Relaxed structures from a DFT study of Ti on Hf's site in a stack of monoclinic HfO2(010) between TiN(001) electrodes

They can include metastable forms and reference structures, such as a clean host or a free molecule. Learned potentials proposed many of the starting structures, and made any amorphous part.

A periodic cell (Hf55N60O112Ti61), relaxed in r2SCAN:
288
Lattice="10.59 0 0 3.6134 10.0883 0 0.1023 0.1834 29.9502" pbc="T T T"
Ti 3.287 1.385 0.037
N 10.058 4.48 0.002
Ti 8.022 4.899 0.037
N 5.953 5.304 0.027
Ti 3.886 5.807 0.007
N 12.413 6.159 0.032
Ti 10.39 6.58 0.001
Ti 6.276 7.409 0.033
Ti 8.644 9.1 0.02
N 6.572 9.479 0.025
N 9.408 0.247 0.074
Ti 7.369 0.662 0.062
N 5.303 1.089 0.075
Ti 9.694 2.362 0.083
Ti 5.701 3.178 0.067
Ti 12.062 4.117 0.075
N 10.704 8.667 0.075
Ti 4.472 9.84 0.078
Ti 12.689 8.253 0.172
N 7.371 0.684 2.149
N 3.26 1.511 2.095
Ti 1.204 1.93 2.101
N 9.739 2.374 2.129
Ti 7.689 2.796 2.134
N 5.634 3.202 2.115
Ti 3.576 3.633 2.08
N 1.517 4.038 2.118
Ti 10.059 4.483 2.122
N 8 4.891 2.114
Ti 5.948 5.311 2.119
N 3.89 5.723 2.101
Ti 12.413 6.128 2.15
N 10.364 6.57 2.136
Ti 8.31 6.986 2.123
N 6.265 7.394 2.111
Ti 4.219 7.806 2.102
N 12.73 8.247 2.139
N 8.617 9.081 2.14
Ti 6.578 9.489 2.135
N 4.506 9.918 2.125
Ti 9.421 0.283 2.164
Ti 5.31 1.086 2.163
Ti 10.65 8.663 2.177
N 9.426 0.265 4.247
Ti 3.259 1.527 4.22
N 1.206 1.942 4.209
Ti 9.74 2.369 4.231
N 7.683 2.79 4.246
Ti 5.628 3.216 4.204
N 3.574 3.622 4.214
Ti 1.515 4.05 4.216
N 5.944 5.302 4.238
Ti 3.893 5.718 4.24
Ti 6.257 7.394 4.25
N 4.2 7.822 4.217
N 6.564 9.505 4.247
Ti 4.506 9.923 4.221
Ti 7.376 0.69 4.274
N 5.315 1.105 4.251
N 10.053 4.469 4.257
Ti 8 4.89 4.256
N 12.422 6.146 4.254
Ti 10.36 6.568 4.289
N 8.311 6.985 4.26
Ti 12.728 8.25 4.257
N 10.674 8.674 4.279
Ti 8.625 9.075 4.27
Ti 9.441 0.274 6.34
Ti 5.314 1.132 6.337
N 3.26 1.526 6.334
Ti 1.219 1.962 6.3
N 9.739 2.367 6.339
Ti 3.575 3.616 6.325
N 3.886 5.722 6.344
N 6.254 7.395 6.346
Ti 4.207 7.821 6.322
N 12.736 8.255 6.349
N 4.511 9.931 6.325
N 7.376 0.695 6.381
Ti 7.664 2.8 6.353
N 5.62 3.209 6.386
N 1.521 4.048 6.353
Ti 10.05 4.465 6.408
N 7.989 4.882 6.372
Ti 5.936 5.283 6.36
Ti 12.419 6.141 6.372
N 10.368 6.568 6.373
Ti 8.315 6.976 6.409
Ti 10.663 8.675 6.407
N 8.621 9.1 6.367
Ti 6.57 9.506 6.371
Ti 7.383 0.811 8.44
Ti 3.239 1.566 8.408
N 1.22 1.956 8.377
Ti 9.796 2.301 8.396
N 3.545 3.623 8.408
Ti 1.563 4.003 8.427
Ti 7.912 4.779 8.429
Ti 3.898 5.719 8.413
Ti 10.409 6.551 8.4
Ti 6.182 7.38 8.396
N 4.203 7.835 8.39
Ti 12.817 8.299 8.392
Ti 8.606 9.197 8.389
Ti 4.507 9.951 8.381
N 9.457 0.269 8.496
N 5.315 1.117 8.472
N 7.657 2.793 8.469
N 6.566 9.493 8.547
Ti 5.539 3.167 8.633
N 10.043 4.452 8.589
N 5.925 5.282 8.58
N 12.43 6.18 8.559
N 8.336 6.979 8.564
N 10.659 8.699 8.562
O 3.164 1.401 10.476
O 9.919 2.266 10.49
O 3.892 5.815 10.471
O 6.364 7.367 10.507
O 4.51 9.905 10.463
O 7.702 0.641 10.557
O 5.098 3.339 10.619
O 12.092 4.266 10.615
O 7.957 4.932 10.605
O 12.64 8.345 10.562
O 10.42 6.599 10.694
Hf 8.302 6.909 10.719
Hf 10.646 8.939 10.717
O 8.575 9.001 10.728
Hf 10.025 4.173 10.767
Hf 6.421 9.518 10.753
Hf 12.636 6.268 10.886
Hf 9.694 0.336 11.148
Hf 5.666 5.189 11.249
Ti 3.265 2.828 11.605
O 5.328 6.617 12.642
O 1.726 2.641 12.721
O 4.107 4.228 12.818
O 9.724 4.192 12.81
O 11.001 9.004 12.804
O 6.29 9.332 12.828
O 9.339 1.376 12.925
O 4.219 1.657 12.888
O 6.762 4.226 12.888
O 12.58 6.189 12.891
O 8.526 6.807 12.872
O 3.351 9.089 12.856
Hf 4.823 8.035 13.776
Hf 10.734 2.705 13.852
Hf 5.449 3.008 13.882
Hf 9.926 7.799 13.993
Hf 8.237 5.001 14.114
Hf 3.754 0.22 14.282
Hf 2.897 5.159 14.298
Hf 12.708 9.937 14.282
O 5.565 1.16 14.888
O 9.986 6.091 14.931
O 10.761 1.022 14.989
O 4.483 6.244 15.021
O 1.501 3.787 15.225
O 8.606 8.807 15.163
O 5.996 8.847 15.349
O 4.21 3.702 15.399
O 6.827 3.745 15.353
O 9.434 3.684 15.363
O 11.26 8.718 15.386
O 3.333 8.703 15.471
O 7.298 6.228 15.59
O 8.18 1.119 15.713
O 2.826 1.223 15.684
O 12.578 6.177 15.826
Hf 6.474 0.129 16.394
Hf 10.886 5.094 16.437
Hf 5.589 5.18 16.38
Hf 4.73 10.141 16.476
Hf 8.172 2.859 16.841
Hf 7.326 7.889 16.816
Hf 2.876 2.899 16.878
Hf 12.627 7.882 16.918
O 1.151 1.831 17.516
O 6.443 1.814 17.519
O 10.868 6.84 17.546
O 5.634 6.881 17.517
O 8.757 9.279 17.784
O 9.596 4.241 17.892
O 4.31 4.283 17.888
O 3.47 9.307 17.948
O 1.664 4.259 17.964
O 6.953 4.27 17.963
O 6.132 9.309 17.964
O 11.4 9.304 17.999
O 3.803 1.829 18.317
O 8.24 6.849 18.316
O 9.072 1.81 18.352
O 2.96 6.858 18.39
Hf 5.546 2.901 19.008
Hf 10.812 2.872 19.02
Hf 4.698 7.912 19.039
Hf 9.963 7.917 19
Hf 8.237 5.106 19.446
Hf 7.401 10.181 19.428
Hf 2.961 5.121 19.467
Hf 12.676 10.176 19.463
O 5.535 1.147 20.1
O 10.809 1.143 20.095
O 4.699 6.169 20.106
O 9.968 6.187 20.115
O 1.53 3.745 20.465
O 6.831 3.728 20.481
O 5.961 8.805 20.466
O 8.608 8.801 20.534
O 11.248 8.784 20.504
O 4.189 3.738 20.576
O 9.464 3.724 20.56
O 3.321 8.788 20.57
O 2.888 1.14 20.908
O 7.308 6.189 20.895
O 8.171 1.137 20.978
O 12.652 6.188 20.956
Hf 1.124 0.141 21.596
Hf 5.62 5.128 21.612
Hf 10.898 5.136 21.58
Hf 10.041 10.206 21.616
Hf 7.316 7.907 21.998
Hf 12.629 7.932 22.035
Hf 2.902 2.839 22.052
Hf 8.23 2.847 22.117
O 1.162 1.859 22.687
O 10.932 6.827 22.75
O 5.581 6.878 22.705
O 6.464 1.792 22.827
O 9.611 4.341 23.031
O 6.947 4.242 23.11
O 1.752 4.252 23.102
O 4.322 4.277 23.112
O 6.129 9.333 23.076
O 8.733 9.337 23.087
O 11.409 9.302 23.127
O 3.45 9.396 23.059
O 8.255 6.857 23.435
O 3.743 1.826 23.608
O 9.276 1.827 23.551
O 2.954 6.961 23.596
Hf 10.885 3.046 24.218
Hf 9.945 7.903 24.173
Hf 4.711 8.103 24.171
Hf 5.468 2.899 24.28
Hf 3.002 5.208 24.552
Hf 8.173 5.152 24.604
Hf 7.346 10.069 24.635
Hf 12.619 10.104 24.662
O 5.202 1.247 25.533
O 11.859 4.801 25.466
O 4.732 6.553 25.531
O 0.912 1.843 25.646
O 9.372 3.78 25.632
O 6.795 3.918 25.613
O 9.619 6.35 25.586
O 8.561 8.717 25.598
O 11.151 8.88 25.577
O 5.865 9.067 25.618
O 4.133 3.954 25.724
O 3.301 8.864 25.697
O 7.979 1.349 25.775
Hf 10.005 10.151 26.634
Hf 6.031 5.438 26.924
Hf 10.521 4.868 27.053
Hf 7.909 2.866 27.228
Hf 8.491 7.275 27.243
Hf 4.557 8.131 27.237
Hf 1.159 1.832 27.637
O 8.127 5.07 27.738
O 3.183 1.822 27.809
Hf 3.714 3.749 27.783
O 6.431 7.368 27.759
O 9.874 2.808 27.892
O 5.832 3.521 27.897
O 1.639 4.045 27.888
O 4.117 5.93 27.855
O 10.381 6.658 27.935
O 4.495 9.994 27.942
O 8.9 9.164 27.991
O 7.328 1.085 28.067
N 4.275 8.002 29.761
N 1.282 2.074 29.898
N 7.802 2.985 29.906
N 3.683 3.799 29.897
N 8.414 7.165 29.883

A periodic cell (Hf55N60O112Ti61), relaxed in r2SCAN:
288
Lattice="10.59 0 0 3.6134 10.0883 0 0.1023 0.1834 29.9502" pbc="T T T"
Ti 3.32 1.382 0.04
N 10.09 4.476 0.009
Ti 8.054 4.895 0.041
N 5.986 5.301 0.036
Ti 3.922 5.806 0.013
N 12.448 6.155 0.039
Ti 10.424 6.575 0
Ti 6.308 7.407 0.041
Ti 8.68 9.091 0.023
N 6.607 9.475 0.032
N 9.444 0.243 0.079
Ti 7.404 0.657 0.057
N 5.337 1.085 0.08
Ti 9.728 2.359 0.085
Ti 5.733 3.174 0.066
Ti 1.505 4.112 0.079
N 10.74 8.661 0.079
Ti 4.509 9.835 0.083
Ti 12.727 8.247 0.182
N 7.412 0.678 2.149
N 3.301 1.506 2.1
Ti 1.245 1.928 2.109
N 9.781 2.369 2.131
Ti 7.73 2.792 2.141
N 5.674 3.197 2.118
Ti 3.617 3.628 2.085
N 1.558 4.033 2.128
Ti 10.101 4.48 2.128
N 8.041 4.886 2.12
Ti 5.989 5.307 2.125
N 3.93 5.718 2.11
N 10.405 6.564 2.143
Ti 8.351 6.98 2.133
N 6.306 7.389 2.124
Ti 4.261 7.801 2.117
N 12.772 8.241 2.15
N 8.658 9.076 2.146
Ti 6.619 9.483 2.142
N 4.548 9.913 2.131
Ti 9.463 0.278 2.17
Ti 5.351 1.08 2.167
Ti 12.453 6.122 2.157
Ti 10.692 8.656 2.183
Ti 3.305 1.52 4.225
N 1.256 1.937 4.219
Ti 9.794 2.363 4.235
N 7.736 2.783 4.244
Ti 5.677 3.211 4.22
N 3.623 3.616 4.222
Ti 1.567 4.046 4.23
N 4.249 7.816 4.234
Ti 4.554 9.916 4.231
N 9.477 0.259 4.254
Ti 7.428 0.677 4.276
N 5.365 1.096 4.251
N 10.104 4.465 4.266
Ti 8.051 4.889 4.266
N 5.993 5.297 4.252
Ti 3.942 5.712 4.252
N 12.47 6.141 4.267
Ti 10.411 6.565 4.303
N 8.361 6.98 4.275
Ti 6.306 7.388 4.267
Ti 12.777 8.243 4.268
N 10.723 8.666 4.288
Ti 8.673 9.066 4.279
N 6.613 9.499 4.261
Ti 9.501 0.268 6.347
Ti 5.366 1.112 6.332
N 3.315 1.517 6.345
Ti 1.275 1.953 6.313
N 9.801 2.365 6.347
Ti 7.734 2.791 6.341
Ti 3.631 3.607 6.335
Ti 4.262 7.817 6.343
N 4.566 9.925 6.341
N 7.435 0.685 6.377
N 5.683 3.197 6.376
N 1.582 4.044 6.366
Ti 10.113 4.467 6.422
N 8.05 4.878 6.376
Ti 5.999 5.284 6.381
N 3.945 5.714 6.354
Ti 12.484 6.14 6.389
N 10.428 6.565 6.396
Ti 8.368 6.974 6.43
N 6.309 7.388 6.372
N 12.792 8.25 6.368
Ti 10.72 8.665 6.419
N 8.674 9.089 6.38
Ti 6.618 9.494 6.397
Ti 7.458 0.795 8.43
Ti 3.297 1.564 8.427
N 1.277 1.956 8.387
Ti 9.849 2.328 8.409
N 7.744 2.782 8.445
N 3.622 3.605 8.417
Ti 1.632 4.018 8.425
Ti 8.026 4.771 8.425
Ti 3.929 5.707 8.424
Ti 10.491 6.553 8.438
Ti 6.231 7.378 8.423
N 4.26 7.825 8.421
Ti 12.877 8.269 8.422
Ti 8.661 9.192 8.407
Ti 4.549 9.951 8.406
N 9.515 0.274 8.499
N 5.376 1.092 8.457
Ti 5.646 3.101 8.548
N 10.126 4.459 8.626
N 6.006 5.265 8.611
N 12.5 6.17 8.623
N 8.384 6.983 8.6
N 10.724 8.698 8.571
N 6.612 9.484 8.583
O 3.998 5.702 10.449
O 7.757 0.655 10.539
O 3.179 1.429 10.485
O 9.964 2.342 10.499
O 5.482 3.195 10.518
O 4.535 9.919 10.476
O 8.054 4.936 10.595
O 12.709 8.338 10.607
O 10.486 6.621 10.703
O 6.379 7.32 10.682
O 8.623 9.014 10.729
Hf 10.709 8.951 10.714
Hf 10.111 4.249 10.823
O 1.61 4.277 10.785
Hf 8.353 6.942 10.768
Hf 6.445 9.532 10.769
Hf 5.833 5.004 10.909
Hf 12.835 6.337 11.104
Hf 9.725 0.458 11.185
Ti 2.833 2.749 11.707
O 1.367 2.258 12.612
O 3.568 6.761 12.723
O 3.723 4.095 12.768
O 9.605 4.219 12.834
O 11.079 9.056 12.798
O 6.225 9.158 12.828
O 4.019 1.631 12.905
O 6.467 4.553 12.887
O 8.654 6.82 12.878
O 13.962 9.419 12.874
O 9.109 1.498 12.956
O 11.816 6.13 13.029
Hf 5.249 3.04 13.824
Hf 10.419 7.37 13.774
Hf 4.601 8.14 13.778
Hf 10.548 2.726 13.929
Hf 8.119 5.062 14.154
Hf 2.892 5.387 14.193
Hf 3.688 0.138 14.293
Hf 12.523 10.02 14.252
O 5.45 1.23 14.854
O 4.543 6.313 14.951
O 10.561 1.09 15.089
O 1.388 3.816 15.153
O 9.719 6.138 15.153
O 6.713 3.739 15.272
O 4.085 3.828 15.327
O 11.162 8.67 15.333
O 5.862 8.869 15.344
O 8.488 8.885 15.303
O 9.29 3.696 15.377
O 3.235 8.706 15.36
O 2.732 1.237 15.638
O 7.172 6.251 15.566
O 8.017 1.102 15.688
O 12.471 6.238 15.733
Hf 9.927 10.158 16.322
Hf 10.813 5.079 16.441
Hf 5.533 5.187 16.364
Hf 4.653 10.178 16.457
Hf 8.054 2.821 16.83
Hf 2.805 2.913 16.824
Hf 7.282 7.92 16.785
Hf 12.545 7.91 16.901
O 6.332 1.795 17.488
O 1.102 1.851 17.509
O 5.574 6.875 17.509
O 10.875 6.814 17.595
O 9.538 4.23 17.893
O 1.615 4.267 17.932
O 4.248 4.273 17.852
O 6.888 4.262 17.921
O 3.395 9.305 17.894
O 6.064 9.32 17.945
O 8.697 9.29 17.853
O 11.327 9.305 17.961
O 3.724 1.834 18.287
O 9.006 1.801 18.318
O 8.204 6.838 18.271
O 2.924 6.851 18.33
Hf 5.472 2.888 18.975
Hf 10.755 2.875 19.007
Hf 4.646 7.912 19.002
Hf 9.908 7.913 18.988
Hf 2.908 5.127 19.436
Hf 8.182 5.107 19.418
Hf 7.345 10.179 19.403
Hf 12.608 10.174 19.436
O 10.744 1.14 20.073
O 5.465 1.161 20.102
O 4.638 6.177 20.089
O 9.892 6.189 20.123
O 6.774 3.733 20.447
O 1.474 3.751 20.441
O 5.909 8.805 20.447
O 9.409 3.723 20.549
O 3.262 8.791 20.537
O 8.557 8.805 20.542
O 11.195 8.79 20.485
O 4.129 3.748 20.555
O 2.829 1.146 20.889
O 7.251 6.195 20.867
O 12.593 6.197 20.92
O 8.114 1.141 20.952
Hf 1.078 0.142 21.565
Hf 5.575 5.128 21.58
Hf 10.85 5.138 21.56
Hf 9.989 10.21 21.596
Hf 2.865 2.835 22.034
Hf 7.273 7.905 21.982
Hf 12.589 7.931 22.014
Hf 8.19 2.844 22.102
O 1.124 1.856 22.672
O 10.9 6.825 22.741
O 5.541 6.875 22.689
O 6.431 1.793 22.817
O 9.582 4.337 23.025
O 3.413 9.39 23.035
O 6.918 4.246 23.092
O 1.723 4.251 23.087
O 4.294 4.274 23.096
O 6.093 9.336 23.061
O 8.699 9.342 23.087
O 11.373 9.301 23.109
O 8.224 6.86 23.423
O 9.247 1.825 23.535
O 3.716 1.829 23.594
O 2.923 6.96 23.58
Hf 4.682 8.103 24.147
Hf 10.865 3.04 24.204
Hf 9.916 7.907 24.159
Hf 5.445 2.906 24.267
Hf 2.984 5.206 24.532
Hf 8.162 5.147 24.583
Hf 7.328 10.072 24.617
Hf 12.592 10.099 24.639
O 5.184 1.25 25.52
O 11.85 4.801 25.456
O 4.726 6.561 25.522
O 0.927 1.858 25.64
O 9.365 3.775 25.627
O 6.79 3.919 25.6
O 9.609 6.35 25.573
O 8.544 8.723 25.6
O 11.129 8.884 25.563
O 5.85 9.057 25.605
O 4.125 3.964 25.718
O 3.288 8.876 25.682
O 7.966 1.35 25.762
Hf 9.995 10.161 26.626
Hf 6.04 5.439 26.916
Hf 10.528 4.861 27.044
Hf 7.921 2.865 27.216
Hf 8.504 7.271 27.234
Hf 4.579 8.14 27.203
Hf 1.179 1.832 27.63
O 8.141 5.068 27.735
O 3.204 1.824 27.811
Hf 3.729 3.754 27.781
O 6.449 7.369 27.755
O 9.891 2.804 27.888
O 5.851 3.52 27.894
O 1.655 4.045 27.885
O 4.14 5.937 27.86
O 10.397 6.649 27.931
O 4.522 9.99 27.943
O 8.925 9.155 27.995
O 7.346 1.081 28.061
N 4.311 8 29.788
N 1.314 2.071 29.901
N 7.833 2.98 29.911
N 3.716 3.798 29.898
N 8.447 7.16 29.894

A periodic cell (Hf56N60O112Ti60), relaxed in r2SCAN:
288
Lattice="10.59 0 0 3.6134 10.0883 0 0.1023 0.1834 29.9502" pbc="T T T"
Ti 3.304 1.369 0.037
N 10.073 4.462 0.011
Ti 8.036 4.881 0.039
N 5.969 5.287 0.037
Ti 3.903 5.792 0.011
N 12.43 6.14 0.038
Ti 10.406 6.561 0.001
Ti 6.29 7.392 0.039
Ti 8.663 9.077 0.019
N 6.589 9.461 0.031
N 9.426 0.228 0.076
Ti 7.386 0.645 0.058
N 5.32 1.071 0.077
Ti 9.712 2.346 0.083
Ti 5.715 3.161 0.064
Ti 1.488 4.096 0.077
N 10.722 8.647 0.078
Ti 4.488 9.821 0.08
Ti 12.709 8.231 0.18
N 7.391 0.662 2.148
N 3.28 1.489 2.097
Ti 1.225 1.912 2.106
N 9.759 2.353 2.129
Ti 7.707 2.777 2.14
N 5.653 3.181 2.125
Ti 3.598 3.612 2.081
N 1.538 4.016 2.126
Ti 10.08 4.462 2.129
N 8.019 4.87 2.12
Ti 5.967 5.288 2.121
N 3.91 5.7 2.111
N 10.384 6.548 2.141
Ti 8.328 6.963 2.131
N 6.285 7.371 2.123
Ti 4.241 7.782 2.115
N 12.752 8.224 2.146
N 8.637 9.059 2.143
Ti 6.599 9.465 2.141
N 4.527 9.895 2.128
Ti 9.442 0.262 2.167
Ti 5.33 1.066 2.164
Ti 12.434 6.103 2.156
Ti 10.67 8.64 2.18
N 9.452 0.24 4.249
N 5.34 1.075 4.249
Ti 3.281 1.501 4.223
N 1.232 1.916 4.215
Ti 9.769 2.344 4.233
N 7.711 2.764 4.245
Ti 5.648 3.191 4.233
N 3.598 3.595 4.225
Ti 1.545 4.024 4.231
N 4.224 7.795 4.231
Ti 4.529 9.896 4.229
Ti 7.402 0.659 4.269
N 10.078 4.446 4.263
Ti 8.024 4.868 4.266
N 5.967 5.275 4.257
Ti 3.917 5.689 4.253
N 12.447 6.122 4.262
Ti 10.386 6.547 4.298
N 8.336 6.959 4.273
Ti 6.281 7.363 4.264
Ti 12.753 8.225 4.261
N 10.699 8.647 4.283
Ti 8.65 9.045 4.277
N 6.588 9.476 4.253
Ti 9.473 0.249 6.339
Ti 5.34 1.082 6.333
N 3.286 1.488 6.335
Ti 1.246 1.929 6.31
N 9.773 2.344 6.342
Ti 7.707 2.768 6.346
Ti 3.593 3.582 6.348
Ti 4.234 7.791 6.341
N 4.538 9.899 6.334
N 7.406 0.665 6.372
N 5.649 3.172 6.383
N 1.55 4.023 6.356
Ti 10.084 4.447 6.412
N 8.021 4.854 6.38
Ti 5.968 5.263 6.397
N 3.915 5.689 6.358
Ti 12.457 6.123 6.38
N 10.401 6.545 6.391
Ti 8.341 6.947 6.428
N 6.282 7.362 6.366
N 12.765 8.23 6.361
Ti 10.695 8.646 6.412
N 8.647 9.061 6.374
Ti 6.59 9.461 6.381
Ti 7.429 0.776 8.427
Ti 3.264 1.496 8.405
N 1.248 1.927 8.385
Ti 9.822 2.306 8.402
Ti 1.597 4.01 8.407
Ti 7.999 4.741 8.431
Ti 3.893 5.698 8.429
Ti 10.464 6.538 8.432
Ti 6.206 7.329 8.414
N 4.231 7.796 8.423
Ti 12.845 8.255 8.411
Ti 8.632 9.16 8.399
Ti 4.518 9.92 8.396
N 9.485 0.258 8.486
N 5.347 1.063 8.453
N 7.708 2.76 8.459
Ti 5.592 3.079 8.501
N 3.572 3.567 8.459
N 10.098 4.443 8.619
N 5.971 5.22 8.645
N 12.47 6.164 8.591
N 8.357 6.952 8.602
N 10.696 8.683 8.57
N 6.579 9.424 8.556
O 3.237 1.254 10.427
O 7.73 0.663 10.534
O 9.96 2.327 10.483
O 3.953 5.679 10.477
O 4.503 9.897 10.465
O 5.212 3.198 10.633
O 8.047 4.901 10.594
O 12.685 8.358 10.597
O 1.599 4.345 10.715
O 10.481 6.622 10.7
O 6.361 7.252 10.715
O 8.596 8.971 10.716
Hf 10.673 8.963 10.715
Hf 10.108 4.226 10.828
Hf 8.356 6.907 10.779
Hf 6.394 9.445 10.77
Hf 5.814 5 10.919
Hf 12.81 6.396 11.14
Hf 9.703 0.451 11.188
Hf 3.084 2.912 11.446
O 1.468 2.433 12.57
O 3.557 6.81 12.737
O 3.863 4.197 12.834
O 9.639 4.233 12.83
O 11.09 9.081 12.787
O 6.241 9.181 12.834
O 9.152 1.519 12.944
O 4.111 1.672 12.896
O 6.548 4.541 12.875
O 8.678 6.831 12.883
O 13.977 9.431 12.87
O 11.82 6.156 13.044
Hf 10.427 7.413 13.792
Hf 4.621 8.167 13.799
Hf 10.662 2.749 13.88
Hf 5.315 3.072 13.857
Hf 8.171 5.067 14.166
Hf 2.922 5.415 14.214
Hf 3.731 0.188 14.278
Hf 12.567 10.063 14.26
O 5.487 1.26 14.886
O 4.577 6.344 14.957
O 10.632 1.107 15.051
O 1.444 3.852 15.165
O 9.751 6.167 15.165
O 6.767 3.767 15.29
O 11.199 8.706 15.334
O 5.899 8.9 15.348
O 8.526 8.912 15.284
O 9.352 3.716 15.381
O 4.136 3.858 15.362
O 3.268 8.74 15.372
O 2.776 1.268 15.639
O 7.205 6.275 15.57
O 8.067 1.13 15.702
O 12.503 6.271 15.752
Hf 9.965 10.185 16.331
Hf 10.847 5.096 16.444
Hf 5.572 5.216 16.38
Hf 1.075 0.119 16.458
Hf 2.843 2.943 16.829
Hf 8.103 2.854 16.832
Hf 7.314 7.95 16.775
Hf 12.573 7.939 16.911
O 6.375 1.822 17.498
O 1.131 1.879 17.506
O 5.603 6.906 17.512
O 10.901 6.839 17.601
O 8.726 9.313 17.848
O 1.647 4.291 17.941
O 4.282 4.302 17.873
O 6.921 4.29 17.927
O 9.57 4.256 17.901
O 3.426 9.332 17.899
O 6.094 9.347 17.948
O 11.355 9.331 17.97
O 9.04 1.826 18.327
O 3.755 1.857 18.292
O 2.951 6.878 18.339
O 8.228 6.865 18.274
Hf 5.504 2.907 18.978
Hf 10.785 2.895 19.01
Hf 4.673 7.936 19.004
Hf 9.932 7.933 18.989
Hf 2.936 5.15 19.442
Hf 8.208 5.132 19.421
Hf 7.37 10.201 19.406
Hf 12.635 10.198 19.44
O 5.49 1.178 20.105
O 10.771 1.161 20.077
O 4.663 6.201 20.095
O 9.915 6.211 20.129
O 1.5 3.769 20.448
O 6.8 3.751 20.453
O 3.284 8.812 20.542
O 5.932 8.823 20.451
O 8.578 8.824 20.545
O 11.217 8.807 20.49
O 9.433 3.743 20.554
O 4.154 3.768 20.565
O 2.85 1.163 20.893
O 7.27 6.213 20.871
O 12.612 6.215 20.925
O 8.134 1.157 20.957
Hf 6.394 0.135 21.599
Hf 1.097 0.157 21.569
Hf 5.593 5.144 21.584
Hf 10.87 5.153 21.564
Hf 2.882 2.854 22.036
Hf 7.291 7.922 21.984
Hf 12.604 7.949 22.014
Hf 8.206 2.862 22.099
O 1.139 1.872 22.674
O 10.916 6.839 22.744
O 5.559 6.889 22.695
O 6.445 1.805 22.819
O 9.597 4.351 23.029
O 3.428 9.405 23.039
O 1.736 4.266 23.091
O 4.308 4.287 23.104
O 6.931 4.258 23.093
O 6.106 9.349 23.065
O 11.386 9.315 23.113
O 8.713 9.353 23.09
O 8.235 6.869 23.425
O 9.257 1.837 23.537
O 3.725 1.839 23.599
O 2.937 6.97 23.578
Hf 4.692 8.114 24.145
Hf 10.874 3.049 24.201
Hf 9.926 7.914 24.16
Hf 5.455 2.909 24.265
Hf 2.995 5.218 24.536
Hf 8.168 5.154 24.585
Hf 7.335 10.079 24.621
Hf 12.601 10.11 24.641
O 5.19 1.255 25.525
O 11.86 4.807 25.462
O 4.723 6.568 25.523
O 0.916 1.854 25.639
O 9.368 3.78 25.628
O 6.795 3.918 25.599
O 9.613 6.354 25.576
O 8.547 8.724 25.6
O 11.136 8.888 25.566
O 5.855 9.061 25.609
O 4.138 3.976 25.725
O 3.291 8.879 25.682
O 7.966 1.353 25.764
Hf 9.994 10.157 26.627
Hf 6.028 5.43 26.908
Hf 10.528 4.86 27.041
Hf 7.915 2.862 27.215
Hf 8.494 7.266 27.231
Hf 4.573 8.134 27.199
Hf 1.166 1.823 27.626
O 8.127 5.063 27.736
O 3.191 1.815 27.808
Hf 3.721 3.744 27.778
O 6.438 7.358 27.755
O 9.881 2.797 27.889
O 5.841 3.512 27.893
O 1.645 4.033 27.887
O 4.128 5.926 27.859
O 10.385 6.642 27.936
O 4.508 9.982 27.944
O 8.915 9.149 27.994
O 7.339 1.077 28.062
N 4.293 7.986 29.787
N 1.297 2.058 29.9
N 7.816 2.968 29.913
N 3.699 3.783 29.898
N 8.43 7.147 29.894
